Relaxed point defects in Ag3ZrTe4 (P-43m)

Each is one defect in a periodic cell, named by the atoms that it adds and removes. Nearby atoms may have rearranged, and its site needn't be the most stable one. Unless it was free, the lattice is the bulk crystal's, which may come from another functional.

One Te vacancy (Ag18Te23Zr6), relaxed in r2SCAN+rVV10:
47
Lattice="-6.3363 0 -12.6727 -12.6727 -6.3363 -6.3363 -25.3453 0 -12.6727" pbc="T T T"
Ag -34.886 -3.334 -25.364
Te -30.201 -4.814 -23.858
Te -36.505 -4.969 -23.822
Te -33.344 -1.703 -23.771
Zr -28.607 -3.148 -22.262
Ag -28.538 -6.276 -22.228
Zr -34.919 -3.374 -22.162
Ag -31.742 -3.266 -22.156
Ag -28.317 -0.103 -21.959
Te -33.234 -4.974 -20.561
Te -26.948 -4.713 -20.619
Te -23.816 -1.591 -20.551
Te -30.232 -1.519 -20.62
Ag -28.6 -3.131 -19.064
Ag -22.255 -3.308 -19.033
Te -23.824 -4.98 -17.487
Te -30.115 -4.852 -17.509
Te -20.495 -1.777 -17.516
Te -26.912 -1.592 -17.506
Ag -25.364 -3.276 -15.951
Zr -22.167 -3.377 -15.902
Ag -31.609 -3.228 -15.869
Zr -28.499 -3.238 -15.872
Ag -22.121 -0.176 -15.944
Zr -15.818 -3.161 -15.84
Ag -19.132 -3.035 -15.505
Te -26.876 -4.868 -14.26
Te -23.786 -1.696 -14.345
Te -20.565 -4.964 -14.213
Te -14.209 -4.692 -14.204
Te -11.096 -1.628 -14.212
Te -17.337 -1.535 -14.213
Ag -22.177 -3.255 -12.729
Ag -15.862 -3.198 -12.608
Te -20.648 -1.502 -11.215
Te -17.548 -4.805 -11.135
Te -14.2 -1.628 -11.074
Ag -19.072 -3.087 -9.571
Ag -12.706 -3.354 -9.516
Zr -15.886 -3.237 -9.5
Ag -15.86 -0.067 -9.512
Ag -9.603 -0.181 -9.435
Te -14.303 -4.928 -7.914
Te -11.178 -1.779 -7.804
Ag -9.158 -3.031 -6.45
Te -7.837 -1.535 -4.671
Ag -3.245 -0.074 -3.252
